Relaxed structures from a DFT study of H2S adsorbed on bare Rh(111)

They can include metastable forms and reference structures, such as a clean host or a free molecule. Learned potentials proposed many of the starting structures, and made any amorphous part.

A slab (H2Rh64S), relaxed in r2SCAN+rVV10 with the first 32 atoms held:
67
Lattice="10.7142 0 0 -5.3571 9.2788 0 0 0 23" pbc="T T F"
Rh 0 1.546 5
Rh 2.679 1.546 5
Rh 5.357 1.546 5
Rh 8.036 1.546 5
Rh -1.339 3.866 5
Rh 1.339 3.866 5
Rh 4.018 3.866 5
Rh 6.696 3.866 5
Rh -2.679 6.186 5
Rh 0 6.186 5
Rh 2.679 6.186 5
Rh 5.357 6.186 5
Rh -4.018 8.506 5
Rh -1.339 8.506 5
Rh 1.339 8.506 5
Rh 4.018 8.506 5
Rh 1.339 0.773 7.187
Rh 4.018 0.773 7.187
Rh 6.696 0.773 7.187
Rh 9.375 0.773 7.187
Rh 0 3.093 7.187
Rh 2.679 3.093 7.187
Rh 5.357 3.093 7.187
Rh 8.036 3.093 7.187
Rh -1.339 5.413 7.187
Rh 1.339 5.413 7.187
Rh 4.018 5.413 7.187
Rh 6.696 5.413 7.187
Rh -2.679 7.732 7.187
Rh 0 7.732 7.187
Rh 2.679 7.732 7.187
Rh 5.357 7.732 7.187
Rh 2.674 0.002 9.336
Rh 1.337 2.327 9.336
Rh 4.012 2.326 9.337
Rh 6.692 2.322 9.336
Rh 9.37 2.322 9.336
Rh 0.001 4.644 9.333
Rh 5.348 4.645 9.334
Rh 8.031 4.642 9.336
Rh -1.338 6.96 9.336
Rh 6.686 6.961 9.338
Rh -0.001 9.277 9.336
Rh 2.674 9.276 9.335
Rh 5.349 9.276 9.337
Rh 2.674 4.651 9.352
Rh 1.341 6.959 9.352
Rh 4.003 6.955 9.357
Rh 2.671 1.548 11.492
Rh 5.35 1.55 11.489
Rh -0.007 1.552 11.491
Rh 8.029 1.555 11.49
Rh -1.348 3.87 11.49
Rh 1.323 3.858 11.485
Rh 4.022 3.852 11.486
Rh 6.691 3.869 11.491
Rh -2.687 6.19 11.489
Rh -0.029 6.19 11.486
Rh 5.37 6.189 11.49
Rh -4.023 8.512 11.491
Rh -1.351 8.512 11.492
Rh 1.321 8.529 11.489
Rh 4.017 8.526 11.486
Rh 2.673 6.188 11.627
S 2.688 6.246 13.901
H 2.814 4.955 14.296
H 1.385 6.272 14.278

A slab (H2Rh64S), relaxed in r2SCAN+rVV10 with the first 32 atoms held:
67
Lattice="10.7142 0 0 -5.3571 9.2788 0 0 0 23" pbc="T T F"
Rh 0 1.546 5
Rh 2.679 1.546 5
Rh 5.357 1.546 5
Rh 8.036 1.546 5
Rh -1.339 3.866 5
Rh 1.339 3.866 5
Rh 4.018 3.866 5
Rh 6.696 3.866 5
Rh -2.679 6.186 5
Rh 0 6.186 5
Rh 2.679 6.186 5
Rh 5.357 6.186 5
Rh -4.018 8.506 5
Rh -1.339 8.506 5
Rh 1.339 8.506 5
Rh 4.018 8.506 5
Rh 1.339 0.773 7.187
Rh 4.018 0.773 7.187
Rh 6.696 0.773 7.187
Rh 9.375 0.773 7.187
Rh 0 3.093 7.187
Rh 2.679 3.093 7.187
Rh 5.357 3.093 7.187
Rh 8.036 3.093 7.187
Rh -1.339 5.413 7.187
Rh 1.339 5.413 7.187
Rh 4.018 5.413 7.187
Rh 6.696 5.413 7.187
Rh -2.679 7.732 7.187
Rh 0 7.732 7.187
Rh 2.679 7.732 7.187
Rh 5.357 7.732 7.187
Rh -0.003 0.004 9.331
Rh 2.676 0.001 9.35
Rh 1.335 2.318 9.333
Rh 4.02 2.315 9.334
Rh 6.688 2.313 9.333
Rh 9.372 2.319 9.335
Rh -2.679 4.65 9.333
Rh -0.005 4.644 9.339
Rh 2.672 4.648 9.333
Rh 5.351 4.643 9.331
Rh -4.016 6.962 9.333
Rh -1.336 6.968 9.342
Rh 1.328 6.968 9.342
Rh 4.008 6.963 9.332
Rh -0.004 9.269 9.348
Rh 8.028 0.001 9.354
Rh -0.011 1.573 11.481
Rh 2.662 1.584 11.518
Rh 5.345 1.611 11.488
Rh 8.023 1.58 11.519
Rh -1.347 3.879 11.482
Rh 1.334 3.873 11.482
Rh 4.008 3.871 11.482
Rh 6.7 3.867 11.48
Rh -2.727 6.16 11.487
Rh 2.715 6.155 11.491
Rh 5.35 6.194 11.483
Rh -4.054 8.506 11.517
Rh 4.039 8.497 11.52
Rh 0 6.151 11.568
Rh -1.364 8.52 11.624
Rh 1.346 8.509 11.611
H 2.634 0.029 12.517
H 8.101 0.033 12.507
S -0.012 7.677 13.196

A slab (H2Rh64S), relaxed in rev-vdW-DF2 with the first 32 atoms held:
67
Lattice="10.7806 0 0 -5.3903 9.3363 0 0 0 23.1426" pbc="T T F"
Rh 0 1.556 5.031
Rh 2.696 1.556 5.031
Rh 5.39 1.556 5.031
Rh 8.086 1.556 5.031
Rh -1.347 3.89 5.031
Rh 1.347 3.89 5.031
Rh 4.043 3.89 5.031
Rh 6.737 3.89 5.031
Rh -2.696 6.224 5.031
Rh 0 6.224 5.031
Rh 2.696 6.224 5.031
Rh 5.39 6.224 5.031
Rh -4.043 8.559 5.031
Rh -1.347 8.559 5.031
Rh 1.347 8.559 5.031
Rh 4.043 8.559 5.031
Rh 1.347 0.778 7.232
Rh 4.043 0.778 7.232
Rh 6.737 0.778 7.232
Rh 9.433 0.778 7.232
Rh 0 3.112 7.232
Rh 2.696 3.112 7.232
Rh 5.39 3.112 7.232
Rh 8.086 3.112 7.232
Rh -1.347 5.447 7.232
Rh 1.347 5.447 7.232
Rh 4.043 5.447 7.232
Rh 6.738 5.447 7.232
Rh -2.696 7.78 7.232
Rh 0 7.78 7.232
Rh 2.696 7.78 7.232
Rh 5.39 7.78 7.232
Rh -1.352 2.341 9.387
Rh 1.342 2.339 9.396
Rh 4.039 2.338 9.395
Rh 6.733 2.34 9.394
Rh -2.697 4.675 9.404
Rh -0.006 4.675 9.4
Rh 2.688 4.671 9.396
Rh 5.388 4.67 9.396
Rh -4.031 6.995 9.426
Rh -1.352 7.003 9.403
Rh 1.328 6.994 9.426
Rh 4.039 7.003 9.4
Rh -2.698 9.335 9.39
Rh -0.004 9.334 9.393
Rh 2.69 9.334 9.393
Rh 5.389 9.333 9.392
Rh -1.352 3.847 11.546
Rh -0.009 1.562 11.559
Rh 2.687 1.563 11.559
Rh 5.386 1.564 11.561
Rh 8.081 1.56 11.559
Rh 1.357 3.879 11.565
Rh 4.036 3.893 11.563
Rh 6.717 3.88 11.562
Rh 2.701 6.227 11.568
Rh 5.37 6.225 11.568
Rh -4.067 8.585 11.562
Rh -1.356 8.619 11.554
Rh 1.357 8.579 11.559
Rh 4.036 8.566 11.563
Rh -2.746 6.244 11.66
Rh 0.037 6.24 11.659
S -1.356 6.203 13.458
H -1.352 5.202 14.398
H -1.337 7.217 14.384

A slab (H2Rh64S), relaxed in vdW-DF2 with the first 32 atoms held:
67
Lattice="11.1738 0 0 -5.5869 9.6768 0 0 0 23.9867" pbc="T T F"
Rh 0 1.612 5.214
Rh 2.794 1.612 5.214
Rh 5.587 1.612 5.214
Rh 8.381 1.612 5.214
Rh -1.396 4.032 5.214
Rh 1.396 4.032 5.214
Rh 4.19 4.032 5.214
Rh 6.983 4.032 5.214
Rh -2.794 6.451 5.214
Rh 0 6.451 5.214
Rh 2.794 6.451 5.214
Rh 5.587 6.451 5.214
Rh -4.19 8.871 5.214
Rh -1.396 8.871 5.214
Rh 1.396 8.871 5.214
Rh 4.19 8.871 5.214
Rh 1.396 0.806 7.495
Rh 4.19 0.806 7.495
Rh 6.983 0.806 7.495
Rh 9.777 0.806 7.495
Rh 0 3.226 7.495
Rh 2.794 3.226 7.495
Rh 5.587 3.226 7.495
Rh 8.381 3.226 7.495
Rh -1.396 5.645 7.495
Rh 1.396 5.645 7.495
Rh 4.19 5.645 7.495
Rh 6.983 5.645 7.495
Rh -2.794 8.064 7.495
Rh 0 8.064 7.495
Rh 2.794 8.064 7.495
Rh 5.587 8.064 7.495
Rh 2.789 0 9.724
Rh 1.39 2.425 9.733
Rh 4.186 2.424 9.732
Rh 6.979 2.426 9.732
Rh 9.772 2.425 9.72
Rh -2.795 4.846 9.744
Rh -0.008 4.846 9.74
Rh 2.785 4.843 9.734
Rh 5.584 4.842 9.733
Rh -1.402 7.26 9.743
Rh 4.185 7.257 9.737
Rh -0.003 9.675 9.728
Rh 2.787 9.672 9.728
Rh 5.585 9.671 9.728
Rh -4.17 7.245 9.779
Rh 1.368 7.244 9.779
Rh -0.009 1.617 11.976
Rh 2.782 1.625 11.979
Rh 5.583 1.627 11.981
Rh 8.375 1.616 11.977
Rh -1.402 3.972 11.952
Rh 1.403 4.021 11.982
Rh 4.183 4.038 11.983
Rh 6.963 4.023 11.98
Rh 2.801 6.456 11.989
Rh 5.562 6.452 11.99
Rh -4.217 8.904 11.981
Rh 1.407 8.897 11.977
Rh 4.182 8.879 11.98
Rh -1.406 8.954 11.96
Rh -2.852 6.482 12.092
Rh 0.038 6.478 12.095
S -1.401 6.427 14.025
H -1.372 7.434 14.945
H -1.385 5.432 14.96

A slab (H2Rh64S), relaxed in RPBE with the first 32 atoms held:
67
Lattice="10.8985 0 0 -5.4492 9.4384 0 0 0 23.3956" pbc="T T F"
Rh 0 1.573 5.086
Rh 2.725 1.573 5.086
Rh 5.449 1.573 5.086
Rh 8.174 1.573 5.086
Rh -1.362 3.933 5.086
Rh 1.362 3.933 5.086
Rh 4.087 3.933 5.086
Rh 6.811 3.933 5.086
Rh -2.725 6.292 5.086
Rh 0 6.292 5.086
Rh 2.725 6.292 5.086
Rh 5.449 6.292 5.086
Rh -4.087 8.652 5.086
Rh -1.362 8.652 5.086
Rh 1.362 8.652 5.086
Rh 4.087 8.652 5.086
Rh 1.362 0.786 7.311
Rh 4.087 0.786 7.311
Rh 6.811 0.786 7.311
Rh 9.536 0.786 7.311
Rh 0 3.146 7.311
Rh 2.725 3.146 7.311
Rh 5.449 3.146 7.311
Rh 8.174 3.146 7.311
Rh -1.362 5.506 7.311
Rh 1.362 5.506 7.311
Rh 4.087 5.506 7.311
Rh 6.811 5.506 7.311
Rh -2.725 7.865 7.311
Rh 0 7.865 7.311
Rh 2.725 7.865 7.311
Rh 5.449 7.865 7.311
Rh 2.721 -0.001 9.489
Rh -1.368 2.368 9.486
Rh 1.356 2.366 9.495
Rh 4.082 2.364 9.493
Rh 6.806 2.367 9.493
Rh -2.727 4.727 9.504
Rh -0.008 4.727 9.5
Rh 2.716 4.724 9.495
Rh 5.446 4.723 9.495
Rh -4.073 7.07 9.53
Rh -1.369 7.081 9.503
Rh 1.339 7.069 9.53
Rh 4.082 7.08 9.499
Rh -0.005 9.436 9.492
Rh 2.718 9.436 9.491
Rh 5.447 9.435 9.491
Rh -0.011 1.579 11.678
Rh 2.714 1.582 11.68
Rh 5.443 1.584 11.682
Rh 8.168 1.578 11.679
Rh -1.369 3.887 11.665
Rh 1.37 3.922 11.685
Rh 4.078 3.938 11.684
Rh 6.787 3.924 11.682
Rh 2.728 6.296 11.689
Rh 5.427 6.294 11.689
Rh -4.114 8.681 11.683
Rh -1.373 8.72 11.672
Rh 1.371 8.675 11.679
Rh 4.078 8.661 11.683
Rh -2.774 6.316 11.8
Rh 0.03 6.312 11.8
S -1.372 6.271 13.61
H -1.357 7.269 14.55
H -1.368 5.277 14.555

A slab (H2Rh64S), relaxed in rev-vdW-DF2 with the first 32 atoms held:
67
Lattice="10.7806 0 0 -5.3903 9.3363 0 0 0 23.1426" pbc="T T F"
Rh 0 1.556 5.031
Rh 2.696 1.556 5.031
Rh 5.39 1.556 5.031
Rh 8.086 1.556 5.031
Rh -1.347 3.89 5.031
Rh 1.347 3.89 5.031
Rh 4.043 3.89 5.031
Rh 6.737 3.89 5.031
Rh -2.696 6.224 5.031
Rh 0 6.224 5.031
Rh 2.696 6.224 5.031
Rh 5.39 6.224 5.031
Rh -4.043 8.559 5.031
Rh -1.347 8.559 5.031
Rh 1.347 8.559 5.031
Rh 4.043 8.559 5.031
Rh 1.347 0.778 7.232
Rh 4.043 0.778 7.232
Rh 6.737 0.778 7.232
Rh 9.433 0.778 7.232
Rh 0 3.112 7.232
Rh 2.696 3.112 7.232
Rh 5.39 3.112 7.232
Rh 8.086 3.112 7.232
Rh -1.347 5.447 7.232
Rh 1.347 5.447 7.232
Rh 4.043 5.447 7.232
Rh 6.738 5.447 7.232
Rh -2.696 7.78 7.232
Rh 0 7.78 7.232
Rh 2.696 7.78 7.232
Rh 5.39 7.78 7.232
Rh 1.345 2.345 9.389
Rh 4.043 2.336 9.393
Rh 6.736 2.333 9.402
Rh 9.427 2.338 9.389
Rh -2.695 4.671 9.402
Rh -0.001 4.679 9.416
Rh 2.687 4.679 9.401
Rh 5.389 4.669 9.391
Rh -1.339 7 9.413
Rh 1.341 7.006 9.395
Rh 4.029 7.004 9.401
Rh 6.736 7.001 9.393
Rh -2.686 9.331 9.388
Rh 0.007 9.329 9.413
Rh 2.685 9.331 9.416
Rh 5.379 9.333 9.39
Rh -0.002 1.557 11.548
Rh 2.688 1.556 11.552
Rh 5.354 1.583 11.588
Rh 8.107 1.579 11.582
Rh 1.359 3.847 11.559
Rh -1.357 3.86 11.582
Rh 4.045 3.89 11.561
Rh 6.719 3.901 11.563
Rh -2.736 6.242 11.588
Rh 2.742 6.197 11.637
Rh 5.392 6.222 11.561
Rh -4.047 8.564 11.552
Rh -1.402 8.589 11.562
Rh 4.085 8.57 11.559
Rh -0.015 6.218 11.678
Rh 1.345 8.574 11.678
H 6.729 0.843 12.584
H -1.407 5.421 12.584
S 1.411 6.966 13.265

A slab (H2Rh64S), relaxed in vdW-DF2 with the first 32 atoms held:
67
Lattice="11.1738 0 0 -5.5869 9.6768 0 0 0 23.9867" pbc="T T F"
Rh 0 1.612 5.214
Rh 2.794 1.612 5.214
Rh 5.587 1.612 5.214
Rh 8.381 1.612 5.214
Rh -1.396 4.032 5.214
Rh 1.396 4.032 5.214
Rh 4.19 4.032 5.214
Rh 6.983 4.032 5.214
Rh -2.794 6.451 5.214
Rh 0 6.451 5.214
Rh 2.794 6.451 5.214
Rh 5.587 6.451 5.214
Rh -4.19 8.871 5.214
Rh -1.396 8.871 5.214
Rh 1.396 8.871 5.214
Rh 4.19 8.871 5.214
Rh 1.396 0.806 7.495
Rh 4.19 0.806 7.495
Rh 6.983 0.806 7.495
Rh 9.777 0.806 7.495
Rh 0 3.226 7.495
Rh 2.794 3.226 7.495
Rh 5.587 3.226 7.495
Rh 8.381 3.226 7.495
Rh -1.396 5.645 7.495
Rh 1.396 5.645 7.495
Rh 4.19 5.645 7.495
Rh 6.983 5.645 7.495
Rh -2.794 8.064 7.495
Rh 0 8.064 7.495
Rh 2.794 8.064 7.495
Rh 5.587 8.064 7.495
Rh 1.393 2.432 9.724
Rh 4.191 2.422 9.73
Rh 6.98 2.417 9.741
Rh 9.768 2.424 9.727
Rh -2.793 4.842 9.741
Rh 5.583 4.84 9.727
Rh 2.782 4.854 9.741
Rh 1.387 7.263 9.736
Rh 4.171 7.26 9.742
Rh 6.981 7.256 9.731
Rh -2.783 9.671 9.722
Rh 5.574 9.674 9.725
Rh -0.002 4.854 9.759
Rh -1.385 7.254 9.756
Rh 0.009 9.669 9.756
Rh 2.779 9.671 9.759
Rh -0.005 1.616 11.965
Rh 2.785 1.613 11.969
Rh 5.539 1.645 12.017
Rh 8.409 1.642 12.008
Rh -1.407 3.993 12.008
Rh 1.409 3.979 11.972
Rh 4.191 4.033 11.981
Rh 6.957 4.048 11.98
Rh 5.586 6.45 11.981
Rh -2.845 6.477 12.017
Rh -4.195 8.877 11.969
Rh -1.463 8.909 11.976
Rh 4.242 8.886 11.972
Rh -0.018 6.444 12.127
Rh 2.849 6.419 12.082
Rh 1.394 8.889 12.127
H 6.972 0.884 12.964
H -1.469 5.616 12.964
S 1.464 7.219 13.727

A slab (H2Rh64S), relaxed in RPBE with the first 32 atoms held:
67
Lattice="10.8985 0 0 -5.4492 9.4384 0 0 0 23.3956" pbc="T T F"
Rh 0 1.573 5.086
Rh 2.725 1.573 5.086
Rh 5.449 1.573 5.086
Rh 8.174 1.573 5.086
Rh -1.362 3.933 5.086
Rh 1.362 3.933 5.086
Rh 4.087 3.933 5.086
Rh 6.811 3.933 5.086
Rh -2.725 6.292 5.086
Rh 0 6.292 5.086
Rh 2.725 6.292 5.086
Rh 5.449 6.292 5.086
Rh -4.087 8.652 5.086
Rh -1.362 8.652 5.086
Rh 1.362 8.652 5.086
Rh 4.087 8.652 5.086
Rh 1.362 0.786 7.311
Rh 4.087 0.786 7.311
Rh 6.811 0.786 7.311
Rh 9.536 0.786 7.311
Rh 0 3.146 7.311
Rh 2.725 3.146 7.311
Rh 5.449 3.146 7.311
Rh 8.174 3.146 7.311
Rh -1.362 5.506 7.311
Rh 1.362 5.506 7.311
Rh 4.087 5.506 7.311
Rh 6.811 5.506 7.311
Rh -2.725 7.865 7.311
Rh 0 7.865 7.311
Rh 2.725 7.865 7.311
Rh 5.449 7.865 7.311
Rh 1.359 2.372 9.487
Rh 4.087 2.362 9.49
Rh 6.809 2.358 9.499
Rh 9.528 2.364 9.488
Rh -2.725 4.723 9.499
Rh -0.002 4.732 9.514
Rh 2.715 4.731 9.499
Rh 5.446 4.721 9.489
Rh -1.353 7.077 9.511
Rh 1.354 7.084 9.492
Rh 4.072 7.081 9.5
Rh 6.809 7.077 9.49
Rh -2.715 9.433 9.485
Rh 0.006 9.431 9.511
Rh 2.713 9.433 9.514
Rh 5.436 9.435 9.487
Rh -0.005 1.576 11.667
Rh 2.717 1.574 11.671
Rh 5.414 1.6 11.713
Rh 8.191 1.598 11.706
Rh -1.375 3.906 11.706
Rh 1.373 3.886 11.68
Rh 4.088 3.933 11.682
Rh 6.788 3.946 11.685
Rh -2.766 6.309 11.713
Rh 5.449 6.291 11.682
Rh -4.092 8.658 11.671
Rh -1.423 8.687 11.683
Rh 4.132 8.665 11.68
Rh -0.018 6.286 11.818
Rh 2.767 6.268 11.768
Rh 1.359 8.67 11.818
H 6.803 0.85 12.691
H -1.421 5.481 12.691
S 1.423 7.044 13.393
